Relaxed structures from a DFT study of the asymmetric 22.6° grain boundary (13 -11 3)/(7 13 -9) (Σ13) in fluorite NiSi2

They can include metastable forms and reference structures, such as a clean host or a free molecule. Learned potentials proposed many of the starting structures, and made any amorphous part.

A form of the boundary (102 Ni and 204 Si atoms), relaxed in r2SCAN:
306
Lattice="10.0765 0 0.0031 -2.1592 12.4456 -0.0024 -1.5259 3.8575 32.8335" pbc="T T T"
Ni 5.038 0 0
Si 2.88 10.114 0.106
Si 2.872 5.442 0.229
Ni 2.881 3.109 0.276
Si 2.876 0.782 0.412
Ni 0.721 6.226 0.621
Si 0.728 8.556 0.565
Si 0.734 3.899 0.729
Ni -1.431 9.346 0.891
Si -1.436 11.683 0.879
Si 8.648 7.025 1.002
Si 8.643 2.374 1.194
Ni 6.485 12.498 1.207
Si 6.507 10.174 1.325
Ni 6.459 3.173 1.51
Si 6.463 5.492 1.464
Si 6.493 0.846 1.608
Ni 4.302 6.267 1.836
Si 4.331 8.602 1.82
Si 4.299 3.94 1.946
Si 2.143 11.707 2.108
Ni 2.159 9.365 2.197
Si 2.15 7.037 2.281
Si 2.163 2.379 2.409
Ni 0.002 12.511 2.508
Si -0.001 10.192 2.564
Si 0.001 5.507 2.725
Ni 0.043 3.192 2.831
Si -0.003 0.856 2.918
Si 7.944 8.636 3.014
Si 7.944 3.956 3.139
Ni 7.917 6.294 3.07
Si 5.748 11.77 3.311
Si 5.763 7.12 3.449
Ni 5.82 9.439 3.407
Si 5.726 2.417 3.603
Ni 3.594 12.567 3.643
Si 3.659 10.264 3.756
Ni 3.561 3.209 4.016
Si 3.55 5.556 3.966
Si 3.613 0.881 4.197
Si 1.498 8.65 4.338
Ni 1.41 6.294 4.355
Si 1.434 3.943 4.605
Ni -0.712 9.481 4.615
Si -0.716 7.131 4.714
Si -0.698 11.858 4.709
Ni 7.114 12.563 4.922
Si 9.438 2.442 4.999
Ni 7.21 3.173 5.117
Si 7.143 5.532 5.146
Si 7.195 10.272 5.147
Ni 5.01 6.416 5.434
Si 7.145 0.857 5.511
Si 5.06 4.104 5.547
Si 5.094 8.712 5.608
Ni 3.042 9.59 5.766
Si 3.011 11.889 5.895
Si 2.875 7.222 6.086
Si 0.86 10.306 6.162
Si 2.993 2.551 6.286
Ni 0.858 12.64 6.311
Si 0.624 5.59 6.469
Si -1.511 8.672 6.641
Ni 8.552 6.353 6.685
Ni 0.743 3.22 6.781
Si 8.603 4.048 6.868
Si 6.407 7.147 7.141
Si 6.857 11.994 7.141
Si 6.613 2.784 7.305
Ni 6.491 9.562 7.312
Si -1.138 13.299 7.312
Ni 4.526 3.699 7.659
Si 4.129 10.141 7.799
Ni 1.721 6.736 8.057
Si 0.751 8.925 8.053
Si 2.304 4.429 8.198
Si 1.383 12.487 8.616
Si 5.849 5.394 8.656
Si -0.595 6.895 8.755
Ni -1.417 9.108 8.834
Si 7.198 1.273 9.014
Ni 5.692 11.47 9.043
Si 0.607 2.584 9.137
Si 3.074 8.165 9.189
Ni 2.2 10.313 9.168
Si 6.486 9.254 9.568
Ni -0.742 12.825 9.597
Si 4.243 3.688 9.843
Si -0.016 10.626 9.795
Ni 4.981 1.53 9.901
Si 7.826 4.851 9.924
Si 3.604 11.816 9.995
Si 1.437 6.125 10.232
Ni 8.597 2.668 10.259
Si 7.161 12.897 10.318
Ni 2.07 3.908 10.526
Si 5.004 7.376 10.458
Si 2.826 1.705 10.705
Si 6.447 2.931 11.047
Ni 5.631 5.179 10.952
Si -1.497 8.517 10.953
Ni -0.776 6.287 11.081
Si -0.056 4.085 11.341
Si 2.12 9.716 11.277
Si 5.734 10.96 11.359
Ni 2.827 7.523 11.521
Si 3.491 5.327 11.72
Ni 6.408 8.737 11.817
Si -0.772 12.165 11.787
Si 7.164 6.522 11.994
Ni -0.045 9.953 12.103
Si 2.833 13.364 12.104
Si 0.653 7.726 12.255
Ni 3.6 11.179 12.344
Si 8.609 2.087 12.439
Si 4.272 8.949 12.624
Si 2.09 3.307 12.75
Ni 7.142 12.327 12.664
Si 7.868 10.148 12.919
Ni 0.685 13.559 13.003
Si 5.693 4.531 13.124
Si 1.426 11.361 13.202
Ni 6.434 2.327 13.313
Si -0.771 5.71 13.344
Si 5.008 12.567 13.522
Ni -0.048 3.511 13.646
Si 2.84 6.927 13.726
Si -1.489 13.744 13.819
Ni 3.521 4.706 13.968
Si 6.429 8.138 14.023
Si 4.273 2.515 14.162
Ni 7.163 5.934 14.265
Si -0.042 9.346 14.323
Si 7.878 3.722 14.48
Ni 0.66 7.13 14.524
Si 3.583 10.561 14.599
Si 1.376 4.924 14.799
Ni 4.283 8.349 14.896
Si 7.157 11.749 14.912
Si 4.986 6.131 15.107
Ni 7.876 9.548 15.184
Si 0.688 12.965 15.241
Si -1.479 7.348 15.406
Ni 1.423 10.76 15.47
Si 4.283 14.17 15.562
Si 2.113 8.544 15.696
Ni 5.013 11.967 15.782
Si -0.045 2.923 15.882
Si 5.729 9.762 16.045
Ni -1.476 13.163 16.084
Si 3.542 4.123 16.204
Si -0.751 10.961 16.323
Ni 2.121 14.372 16.415
Si 7.153 5.338 16.511
Si 2.859 12.175 16.631
Ni 7.878 3.135 16.75
Si 0.673 6.536 16.79
Si 6.446 13.375 16.952
Ni 1.389 4.332 17.052
Si 4.288 7.754 17.139
Si 2.119 2.129 17.273
Ni 4.979 5.539 17.365
Si 7.88 8.951 17.428
Si 5.713 3.334 17.594
Ni -1.474 6.751 17.651
Si 1.416 10.168 17.728
Si -0.755 4.549 17.923
Ni 2.118 7.95 17.939
Si 5.026 11.375 18.036
Si 2.819 5.738 18.235
Ni 5.741 9.169 18.311
Si -1.476 12.576 18.354
Si 6.444 6.953 18.512
Ni -0.761 10.365 18.569
Si 2.129 13.784 18.673
Si -0.028 8.161 18.811
Ni 2.881 11.592 18.866
Si 7.89 2.555 19.015
Si 3.562 9.371 19.108
Ni 6.45 12.787 19.189
Si 1.393 3.732 19.313
Si 7.173 10.589 19.491
Ni -0.033 13.971 19.521
Si 4.975 4.937 19.632
Si 0.709 11.768 19.71
Ni 5.716 2.739 19.831
Si -1.467 6.15 19.916
Si 4.311 12.992 20.085
Ni -0.74 3.971 20.171
Si 2.13 7.35 20.211
Si -2.207 14.211 20.395
Ni 2.801 5.119 20.49
Si 5.748 8.573 20.58
Si 3.569 2.934 20.731
Ni 6.447 6.345 20.732
Si -0.762 9.777 20.84
Si 7.173 4.133 21.047
Ni -0.006 7.562 21.018
Si 2.91 10.972 21.114
Ni 3.575 8.775 21.313
Si 0.667 5.339 21.475
Si 6.458 12.214 21.493
Si 4.282 6.582 21.557
Ni 7.178 10.012 21.754
Si -0.046 13.368 21.788
Si 7.898 7.781 21.881
Ni 0.77 11.119 21.882
Si 3.575 14.593 22.13
Ni 4.332 12.391 22.308
Si 1.397 8.923 22.377
Si -0.759 3.402 22.517
Si 4.965 10.173 22.602
Ni -2.195 13.631 22.576
Si 2.798 4.483 22.84
Si -1.424 11.447 22.91
Ni 1.421 14.768 22.933
Si 6.417 5.673 23.039
Si 2.158 12.61 22.991
Ni 7.144 3.474 23.238
Si -0.084 7.044 23.267
Si 3.328 8.133 23.645
Ni 4.202 5.986 23.667
Si 5.795 13.714 23.698
Ni 0.709 4.828 23.792
Si -0.796 15.025 23.82
Ni 7.818 7.191 24
Si 6.997 9.404 24.08
Si 5.018 3.811 24.219
Si 0.553 10.904 24.179
Si 4.098 11.87 24.637
Si 5.651 7.374 24.781
Ni 4.681 9.563 24.777
Si 2.273 6.157 25.036
Ni 1.875 12.599 25.176
Si 7.54 2.999 25.522
Ni -0.089 6.736 25.522
Si -0.212 13.515 25.53
Si -0.455 4.304 25.694
Si -0.006 9.151 25.694
Si -2.201 12.25 25.967
Ni -2.15 9.945 26.15
Ni 5.659 13.079 26.053
Si 7.912 7.627 26.194
Si 5.777 10.709 26.366
Ni 5.543 3.659 26.524
Si 3.408 13.747 26.548
Si 5.541 5.993 26.673
Si 3.527 9.077 26.749
Si 3.39 4.41 26.94
Ni 3.359 6.708 27.068
Si 1.308 7.586 27.227
Si 1.342 12.194 27.287
Si -0.744 15.442 27.324
Ni 1.391 9.882 27.4
Si -0.793 6.026 27.687
Si -0.741 10.766 27.689
Ni -0.808 13.125 27.718
Si -3.037 13.857 27.835
Ni -0.713 3.735 27.912
Si 7.1 4.44 28.125
Si 7.117 9.168 28.121
Ni 7.114 6.817 28.219
Si 4.968 12.355 28.23
Si 4.904 7.649 28.496
Ni 4.991 10.004 28.48
Si 2.789 15.417 28.638
Ni 2.841 13.09 28.819
Si 2.852 10.742 28.869
Si 2.743 6.035 29.079
Ni 2.807 3.731 29.191
Si 0.676 13.882 29.232
Ni 0.582 6.859 29.427
Si 0.638 9.178 29.386
Si 0.654 4.528 29.524
Si -1.542 12.343 29.695
Si -1.542 7.662 29.82
Ni -1.516 10.005 29.764
Si 6.404 15.442 29.917
Ni 6.359 13.107 30.004
Si 6.401 10.792 30.109
Ni 6.399 3.788 30.326
Si 6.403 6.107 30.271
Si 4.238 13.919 30.425
Ni 4.242 6.934 30.638
Si 4.252 9.262 30.554
Si 4.258 4.592 30.727
Si 2.103 12.359 30.889
Si 2.07 7.696 31.015
Ni 2.1 10.032 30.998
Si -0.092 15.453 31.227
Ni -0.058 13.125 31.324
Si -0.061 10.807 31.371
Si -0.105 6.125 31.51
Ni -0.083 3.8 31.628
Si -2.241 13.925 31.641
Si -2.246 9.274 31.833
Ni 7.832 6.953 31.943
Si 7.837 4.616 31.956
Si 5.668 12.4 32.105
Ni 5.68 10.073 32.214
Si 5.673 7.742 32.269
Si 3.525 15.516 32.423
Si 3.53 10.857 32.605
Ni 3.52 13.189 32.559
Si 3.521 6.185 32.729

A form of the boundary (103 Ni and 206 Si atoms), relaxed in r2SCAN:
309
Lattice="10.0765 0 0.0026 -2.1592 12.4456 0.0093 0.7951 0.3956 32.8004" pbc="T T T"
Ni 7.911 7.799 0.149
Si 7.913 10.132 0.071
Si 7.945 5.463 0.27
Si 7.935 0.786 0.361
Ni 5.741 10.901 0.426
Si 5.756 8.573 0.564
Si 5.793 3.911 0.735
Ni 5.794 1.581 0.759
Si 3.591 11.699 0.845
Si 3.589 7.041 1.043
Ni 3.616 4.71 1.053
Si 3.645 2.376 1.175
Ni 1.393 7.831 1.344
Si 1.409 10.16 1.333
Si 1.45 5.502 1.447
Si 1.468 0.819 1.676
Ni -0.75 10.93 1.734
Si -0.768 8.607 1.822
Si 9.373 3.905 1.942
Ni 9.351 1.56 2.019
Si 7.157 11.684 2.132
Si 7.194 7.065 2.254
Si 7.211 2.404 2.429
Ni 7.256 4.736 2.361
Si 5.02 10.19 2.56
Si 5.088 5.546 2.691
Ni 5.063 7.868 2.666
Si 5.082 0.871 2.873
Ni 2.867 11.004 2.927
Si 2.895 8.676 2.952
Si 2.918 3.993 3.162
Ni 2.959 1.669 3.282
Si 0.631 7.088 3.429
Si 0.713 11.784 3.356
Ni 0.729 4.771 3.519
Si 0.785 2.453 3.586
Si -1.498 10.241 3.847
Ni 8.539 7.88 3.93
Si 8.65 5.544 4.066
Si 8.66 0.88 4.152
Ni 6.41 10.956 4.24
Ni 6.49 1.702 4.518
Si 6.558 4.038 4.51
Si 6.375 8.619 4.478
Si 4.279 11.772 4.628
Ni 4.411 4.818 4.707
Si 4.319 7.167 4.85
Ni 2.111 7.919 4.878
Si 4.336 2.497 4.973
Si 2.104 10.217 5.036
Si 2.236 5.668 5.055
Si 0.029 8.791 5.41
Ni -0.06 11.122 5.394
Si 2.253 0.997 5.499
Ni 0.155 1.762 5.593
Si 0.103 4.07 5.691
Si 7.815 11.918 5.875
Si 8.072 2.476 6.092
Si 7.841 7.171 6.1
Ni 8.005 4.811 6.204
Si 5.578 10.196 6.387
Si 5.711 0.859 6.538
Ni 3.463 11.009 6.631
Si 5.783 5.465 6.681
Ni 5.622 7.829 6.738
Si 3.654 4.184 6.77
Ni 1.624 5.057 7.097
Si 1.553 7.45 7.065
Si 1.378 11.879 7.1
Ni 3.687 1.865 7.186
Ni -0.715 8.224 7.443
Si 3.49 8.827 7.444
Si -0.934 10.516 7.475
Si 1.169 2.624 7.568
Si -0.418 5.986 7.577
Ni 6.866 11.265 7.936
Si 8.102 1.035 7.958
Si 7.216 8.899 8.137
Si 5.189 3.508 8.466
Ni 5.86 1.344 8.738
Si 4.516 11.542 8.656
Si 8.563 4.389 8.793
Ni 2.847 3.534 9.042
Ni 9.543 2.327 9.149
Si 5.709 7.009 9.136
Si 2.136 5.813 9.153
Si 0.293 0.147 9.336
Si 0.349 11.489 9.304
Si 3.629 1.234 9.492
Ni 6.517 4.836 9.713
Si -0.655 8.141 9.684
Si 2.958 9.311 9.813
Si 7.317 2.597 9.898
Ni -0.038 5.916 10.023
Si 0.796 3.781 10.204
Si 6.598 10.677 10.178
Ni 3.645 7.099 10.27
Si 4.316 4.932 10.381
Ni 7.205 8.458 10.441
Ni 0.804 9.663 10.718
Si 7.907 6.26 10.755
Si 5.767 0.604 10.877
Ni 4.372 10.835 10.949
Si 1.468 7.454 10.975
Si 9.439 1.763 11.318
Si 5.051 8.607 11.251
Si 2.89 2.978 11.407
Si -1.357 9.87 11.572
Ni 7.893 12.018 11.555
Ni 3.677 0.873 11.815
Si 6.49 4.215 11.881
Si 2.185 11.075 11.868
Ni 7.237 2.005 12.124
Si 0.002 5.381 12.203
Si 5.753 12.22 12.237
Ni 0.783 3.201 12.475
Si 3.629 6.608 12.454
Si 1.509 0.947 12.599
Ni 4.303 4.392 12.685
Si 7.225 7.864 12.68
Si 5.085 2.222 12.946
Ni 7.917 5.642 13.043
Si 0.757 9.082 12.96
Si 8.677 3.429 13.249
Si 4.34 10.257 13.237
Ni 1.455 6.859 13.28
Si 2.186 4.643 13.568
Ni 5.072 8.063 13.564
Si 7.969 11.429 13.712
Si 5.754 5.84 13.83
Ni 8.682 9.221 13.881
Si 3.637 0.205 13.986
Si -0.689 7.04 14.149
Ni 2.217 10.449 14.177
Si 7.226 1.399 14.337
Si 2.92 8.248 14.428
Ni 5.766 11.633 14.507
Si 0.778 2.583 14.661
Si 6.519 9.442 14.725
Ni 1.499 0.391 14.908
Si 4.332 3.806 14.933
Si 0.055 10.632 15.036
Ni 5.077 1.614 15.199
Si 7.945 5.031 15.262
Si 3.628 11.852 15.366
Ni 8.672 2.825 15.5
Si 1.477 6.24 15.539
Si 9.385 0.607 15.667
Ni 2.188 4.033 15.826
Si 5.082 7.444 15.815
Si 2.929 1.824 16.045
Ni 5.775 5.227 16.094
Si 8.685 8.637 16.132
Si 6.511 3.022 16.366
Ni -0.678 6.434 16.4
Si 2.21 9.845 16.434
Si 0.036 4.231 16.668
Ni 2.945 7.64 16.705
Si 5.792 11.043 16.755
Si 3.639 5.423 16.984
Ni 6.533 8.834 16.974
Si -0.664 12.26 17.133
Si 7.244 6.627 17.261
Ni 0.049 10.042 17.3
Si 5.093 1.015 17.434
Si 0.776 7.836 17.538
Ni 3.644 11.253 17.601
Si 8.666 2.235 17.764
Si 4.388 9.061 17.867
Ni 7.222 12.476 17.892
Si 2.202 3.425 18.075
Si 7.943 10.284 18.139
Ni 2.955 1.234 18.293
Si 5.801 4.619 18.372
Si 1.495 11.468 18.463
Ni 6.504 2.418 18.623
Si 9.41 5.827 18.651
Si 5.084 12.662 18.814
Ni 0.039 3.646 18.919
Si 2.967 7.028 18.97
Si 0.752 1.438 19.088
Ni 3.648 4.804 19.236
Si 6.534 8.224 19.232
Ni 7.266 6.008 19.519
Si 4.381 2.61 19.563
Si 0.044 9.438 19.551
Si 7.964 3.785 19.84
Ni 0.804 7.225 19.757
Si 3.636 10.645 19.854
Si 1.495 5.003 20.12
Ni 4.418 8.475 20.115
Si 7.212 11.92 20.2
Si 5.092 6.259 20.346
Ni 7.937 9.666 20.325
Si 2.967 0.647 20.562
Si 8.718 7.486 20.597
Ni 1.484 10.862 20.676
Si 6.536 1.792 20.932
Si 2.231 8.652 20.919
Ni 5.044 11.994 20.985
Ni 0.828 0.85 21.245
Si 10.078 2.998 21.228
Si 5.831 9.889 21.392
Si 3.67 4.26 21.549
Si -0.718 11.104 21.482
Si 7.253 5.413 21.825
Ni 4.349 2.032 21.85
Si 2.954 12.263 21.923
Si 0.814 6.607 22.045
Ni 7.917 3.204 22.082
Ni 1.516 4.409 22.359
Si 4.405 7.935 22.419
Ni 5.076 5.768 22.53
Si 2.123 2.19 22.621
Si 7.925 9.086 22.596
Ni 8.759 6.951 22.776
Si 1.404 10.27 22.902
Si 5.763 3.556 22.987
Si 9.376 4.726 23.116
Ni 2.204 8.031 23.087
Si 5.092 11.633 23.308
Si 8.371 1.378 23.495
Si 8.428 12.72 23.464
Si 6.585 7.054 23.646
Si 3.012 5.858 23.664
Ni -0.822 10.54 23.651
Ni 5.874 9.333 23.758
Si 0.158 8.478 24.007
Si 4.205 1.325 24.144
Ni 2.861 11.523 24.062
Si 3.532 9.36 24.334
Si 1.505 3.968 24.662
Si 0.619 11.832 24.842
Ni 1.855 1.602 24.864
Si 9.139 6.881 25.222
Si 7.551 10.243 25.232
Si 9.654 2.351 25.325
Si 5.231 4.04 25.356
Ni 9.436 4.643 25.356
Ni 5.034 11.002 25.613
Si 7.343 0.989 25.7
Si 7.168 5.417 25.735
Ni 7.096 7.81 25.703
Si 5.067 8.683 26.03
Ni 3.099 5.038 26.062
Si 2.938 7.402 26.119
Ni 5.258 1.858 26.169
Si 3.01 12.008 26.261
Si 3.143 2.671 26.413
Ni 0.716 8.056 26.596
Si 0.88 5.696 26.7
Si 0.649 10.391 26.708
Si 0.906 0.949 26.925
Si 8.618 8.797 27.109
Ni 8.566 11.105 27.207
Si 6.468 11.87 27.301
Ni 8.781 1.745 27.406
Si 8.692 4.076 27.389
Si 6.485 7.2 27.745
Si 6.617 2.65 27.764
Si 4.385 10.37 27.827
Ni 6.61 4.948 27.922
Si 4.402 5.7 27.95
Ni 4.31 8.049 28.093
Si 4.442 1.095 28.172
Si 2.346 4.248 28.322
Si 2.163 8.829 28.29
Ni 2.231 11.165 28.282
Ni 2.311 1.911 28.559
Si 0.061 11.987 28.648
Si 0.071 7.323 28.734
Ni 0.182 4.987 28.87
Si 10.219 2.626 28.952
Si 7.936 10.414 29.213
Ni 7.992 8.096 29.281
Si 8.008 1.083 29.444
Si 8.089 5.779 29.371
Ni 5.762 11.198 29.518
Si 5.803 8.874 29.638
Si 5.825 4.191 29.848
Ni 5.854 1.863 29.873
Si 3.639 11.996 29.927
Ni 3.658 4.999 30.134
Si 3.633 7.321 30.109
Si 3.701 2.678 30.239
Ni 1.465 8.131 30.439
Si 1.51 10.464 30.37
Si 1.527 5.802 30.545
Si 1.564 1.184 30.668
Ni -0.63 11.307 30.781
Si -0.652 8.962 30.858
Si 9.489 4.26 30.978
Ni 9.471 1.937 31.066
Si 7.253 12.048 31.124
Si 7.271 7.365 31.353
Si 7.312 2.707 31.467
Ni 7.327 5.036 31.456
Si 5.075 10.491 31.625
Ni 5.105 8.157 31.747
Si 5.132 5.826 31.757
Si 5.13 1.168 31.955
Ni 2.926 11.286 32.041
Si 2.928 8.956 32.065
Si 2.965 4.295 32.236
Ni 2.98 1.966 32.374
Si 0.786 12.081 32.439
Si 0.776 7.404 32.53
Si 0.808 2.735 32.729
Ni 0.809 5.068 32.651

A form of the boundary (104 Ni and 208 Si atoms), relaxed in r2SCAN:
312
Lattice="10.0765 0 -0.0052 -2.1592 12.4456 -0.001 -1.8337 3.4642 33.0919" pbc="T T T"
Ni 5.038 0 0
Si 2.887 10.11 0.11
Si 2.876 5.46 0.22
Ni 2.879 3.127 0.287
Si 2.894 0.796 0.405
Ni 0.716 6.244 0.623
Si 0.738 8.568 0.553
Si 0.723 3.916 0.713
Ni -1.415 9.365 0.899
Si -1.426 11.694 0.886
Si 8.638 7.037 1.009
Si 8.625 2.377 1.192
Ni 6.472 12.494 1.196
Si 6.508 10.164 1.307
Ni 6.44 3.156 1.533
Si 6.469 5.483 1.473
Si 6.474 0.829 1.624
Si 4.326 8.588 1.81
Ni 4.306 6.249 1.867
Si 4.282 3.925 1.98
Si 2.168 11.699 2.099
Ni 2.163 9.36 2.204
Si 2.147 7.031 2.292
Si 2.161 2.399 2.41
Ni 0.053 12.523 2.486
Si 0.008 10.198 2.582
Si -0.01 5.533 2.733
Si 0.049 0.885 2.814
Ni 0.024 3.217 2.814
Si 7.944 8.648 3.022
Si 7.932 3.993 3.136
Ni 7.902 6.32 3.087
Si 5.752 11.759 3.292
Ni 5.806 9.444 3.381
Si 5.749 7.125 3.494
Si 5.698 2.418 3.628
Ni 3.58 12.548 3.696
Si 3.646 10.223 3.806
Si 3.568 5.551 3.988
Ni 3.526 3.191 4.092
Si 3.583 0.84 4.238
Si 1.465 8.66 4.332
Ni 1.415 6.292 4.387
Si 1.373 3.943 4.606
Ni -0.712 9.467 4.636
Si -0.684 11.819 4.646
Si -0.73 7.136 4.749
Ni 7.228 12.587 4.764
Si 9.387 2.451 4.978
Ni 7.184 3.258 5.117
Si 7.222 10.318 5.074
Si 7.298 0.943 5.249
Si 7.166 5.575 5.195
Ni 5.002 6.45 5.54
Si 5.064 4.11 5.597
Si 5.107 8.787 5.559
Ni 2.997 9.522 5.85
Si 2.991 11.814 5.883
Si 2.81 7.233 6.052
Si 2.768 2.398 6.228
Si 0.805 10.2 6.31
Ni 0.744 12.516 6.372
Si 0.626 5.542 6.516
Ni 0.63 3.153 6.811
Ni 8.58 6.392 6.756
Si -1.374 8.723 6.78
Si 8.539 4.074 6.975
Si 6.727 12.01 7
Si 6.489 7.341 7.168
Ni 6.594 9.664 7.174
Si 6.587 2.693 7.308
Ni 4.565 12.735 7.272
Si -1.283 13.215 7.384
Ni 4.319 3.36 7.577
Si 4.126 5.642 7.555
Si 4.637 1.141 7.702
Si 3.997 10.069 7.974
Ni 1.972 6.488 8.097
Si 0.787 8.638 8.167
Si 2.185 4.145 8.27
Si -0.507 6.794 8.804
Si 1.036 12.192 8.836
Si 5.848 6.053 9.027
Ni 5.449 8.478 9.101
Si 7.623 9.752 9.143
Si 0.389 2.432 9.223
Ni 5.677 11.238 9.191
Si 7.027 1.071 9.323
Si 3.082 8.111 9.336
Ni 1.937 10.164 9.322
Ni -0.95 12.728 9.732
Si 4.172 3.373 9.857
Si -0.283 10.431 9.95
Si 7.646 4.713 9.977
Ni 4.835 1.168 10.137
Si 1.359 5.911 10.303
Si 3.503 11.468 10.266
Ni 8.419 2.55 10.374
Si 6.979 12.745 10.491
Ni 1.955 3.691 10.579
Si 2.689 1.513 10.886
Si 4.839 7.176 10.886
Si -1.713 8.338 10.978
Ni 5.479 4.921 11.061
Ni -0.904 6.157 11.079
Si 6.27 2.743 11.156
Si -0.19 3.943 11.408
Si 1.98 9.521 11.44
Si 5.581 10.697 11.517
Ni 2.676 7.322 11.626
Si 3.349 5.107 11.803
Si -0.957 11.992 11.917
Ni 6.262 8.527 11.989
Si 7.032 6.312 12.085
Ni -0.23 9.765 12.186
Si 0.495 7.546 12.344
Si 2.651 13.094 12.324
Si 8.437 1.92 12.547
Ni 3.432 10.917 12.592
Si 1.935 3.117 12.841
Si 4.123 8.738 12.81
Ni 6.971 12.155 12.8
Si 7.694 9.955 13.043
Si 5.537 4.312 13.242
Ni 0.484 13.363 13.16
Ni 6.266 2.106 13.429
Si -0.915 5.552 13.394
Si 1.232 11.156 13.353
Ni -0.206 3.354 13.714
Si 4.849 12.347 13.675
Si 2.675 6.73 13.843
Si -1.675 13.575 13.964
Ni 3.362 4.513 14.069
Si 6.283 7.935 14.18
Si 4.105 2.316 14.291
Ni 7.022 5.726 14.354
Si -0.225 9.162 14.428
Si 7.721 3.514 14.585
Ni 0.496 6.954 14.627
Si 3.409 10.339 14.804
Si 1.213 4.743 14.897
Si 6.983 11.561 15.048
Ni 4.127 8.125 15.051
Si 4.845 5.92 15.218
Ni 7.709 9.363 15.329
Si 0.498 12.773 15.389
Si -1.645 7.151 15.521
Ni 1.227 10.57 15.614
Si 4.118 13.959 15.688
Si 1.942 8.36 15.81
Ni 4.847 11.759 15.948
Si -0.208 2.744 15.968
Si 5.564 9.554 16.198
Ni -1.664 12.985 16.233
Si 3.382 3.928 16.313
Si -0.938 10.777 16.481
Ni 1.954 14.175 16.545
Si 7.022 5.133 16.605
Si 2.701 11.982 16.772
Ni 7.748 2.925 16.853
Si 0.519 6.355 16.888
Ni 1.237 4.151 17.137
Si 6.291 13.166 17.118
Si 4.142 7.55 17.275
Si 1.965 1.95 17.397
Ni 4.856 5.34 17.471
Si 7.729 8.758 17.565
Si 5.586 3.137 17.697
Ni -1.625 6.547 17.757
Si 1.239 9.99 17.867
Si -0.9 4.349 18.038
Ni 1.957 7.785 18.035
Si 4.871 11.166 18.189
Si 2.675 5.571 18.282
Ni 5.588 8.956 18.459
Si -1.638 12.395 18.5
Si 6.309 6.747 18.657
Ni -0.938 10.184 18.732
Si 1.978 13.594 18.794
Si -0.2 7.975 18.906
Ni 2.721 11.397 19.017
Si 7.758 2.334 19.122
Si 3.408 9.18 19.243
Si 1.234 3.563 19.411
Ni 6.29 12.556 19.372
Si 4.851 4.754 19.733
Si 6.998 10.357 19.691
Ni -0.183 13.803 19.656
Si 0.547 11.598 19.844
Ni 5.599 2.547 19.926
Si -1.61 5.955 20.042
Si 4.149 12.793 20.245
Ni -0.887 3.755 20.285
Si 1.96 7.171 20.275
Ni 2.652 4.993 20.494
Si -2.354 13.99 20.538
Si 5.589 8.364 20.742
Si 3.432 2.816 20.761
Ni 6.314 6.144 20.9
Si -0.948 9.598 21.001
Ni -0.178 7.383 21.096
Si 7.04 3.918 21.169
Si 2.734 10.803 21.283
Ni 3.407 8.588 21.46
Si 0.503 5.213 21.568
Si 4.103 6.389 21.645
Si 6.273 11.967 21.678
Si -0.187 13.167 21.93
Ni 6.988 9.753 22.007
Ni 0.605 10.989 22.025
Si 7.797 7.572 22.107
Si 1.245 8.734 22.2
Si 3.395 14.397 22.199
Ni 4.129 12.218 22.506
Si -0.895 3.165 22.595
Ni -2.335 13.36 22.711
Si 2.581 4.442 22.82
Si 4.725 9.999 22.783
Ni 1.249 14.742 22.948
Si 6.367 5.479 23.136
Si -1.562 11.196 23.108
Si 1.911 12.537 23.228
Ni 7.033 3.181 23.354
Si 3.002 7.799 23.75
Ni 4.147 5.745 23.763
Si -0.943 14.839 23.763
Ni 0.406 4.672 23.895
Si -1.539 6.157 23.942
Si 5.695 13.478 23.863
Ni 0.635 7.432 23.985
Si 0.236 9.857 24.058
Si 5.048 3.718 24.25
Si 6.591 9.116 24.282
Si 3.899 11.765 24.815
Si 5.296 7.272 24.918
Ni 4.112 9.422 24.989
Si 2.087 5.841 25.112
Si 1.446 14.769 25.384
Si 1.958 10.268 25.531
Ni 1.764 12.55 25.509
Si 7.367 2.695 25.701
Ni 1.519 3.175 25.814
Si -0.503 13.217 25.778
Ni -0.511 6.246 25.912
Si -0.405 8.569 25.918
Si -0.644 3.9 26.085
Si -2.456 11.835 26.111
Si 7.458 7.187 26.306
Ni -2.496 9.517 26.33
Ni 5.454 12.757 26.274
Si 5.458 10.367 26.569
Ni 5.34 3.393 26.713
Si 5.279 5.71 26.775
Si 3.316 13.512 26.858
Si 3.274 8.677 27.033
Si 3.092 4.096 27.202
Ni 3.086 6.388 27.235
Si 0.977 7.123 27.527
Ni 1.082 9.46 27.546
Si 1.02 11.8 27.489
Si -1.214 14.967 27.837
Si -1.082 10.335 27.89
Si -1.138 5.592 28.011
Ni -1.101 12.652 27.969
Si -3.304 13.459 28.108
Ni -1.145 3.323 28.322
Si 6.814 8.774 28.337
Si 6.768 4.091 28.439
Ni 6.796 6.443 28.449
Si 4.71 11.967 28.48
Ni 4.669 9.617 28.699
Si 4.619 7.25 28.754
Si 2.5 15.07 28.847
Ni 2.557 12.719 28.993
Si 2.515 10.359 29.098
Si 2.438 5.687 29.279
Ni 2.503 3.362 29.39
Si 0.385 13.492 29.457
Si 0.334 8.784 29.592
Ni 0.278 6.465 29.705
Si 0.332 4.15 29.794
Si -1.848 11.917 29.95
Ni -1.818 9.59 29.998
Si -1.86 7.262 30.064
Ni 6.06 12.692 30.271
Si 6.034 15.025 30.271
Si 6.093 10.377 30.353
Si 6.076 5.712 30.504
Ni 6.03 3.386 30.599
Si 3.922 13.511 30.676
Si 3.937 8.879 30.793
Ni 3.921 6.55 30.882
Si 3.916 4.211 30.987
Si 1.802 11.985 31.106
Ni 1.778 9.661 31.219
Si 1.757 7.322 31.276
Si -0.39 15.081 31.462
Si -0.385 10.427 31.613
Ni -0.356 12.754 31.553
Si -0.425 5.746 31.779
Ni -0.388 3.416 31.889
Si -2.541 13.533 31.893
Si -2.554 8.873 32.077
Si 7.51 4.216 32.2
Ni 7.499 6.545 32.187
Si 5.361 11.994 32.373
Si 5.346 7.342 32.533
Ni 5.368 9.666 32.463
Si 3.189 15.114 32.681
Ni 3.204 12.783 32.799
Si 3.208 10.45 32.866
Si 3.197 5.8 32.976
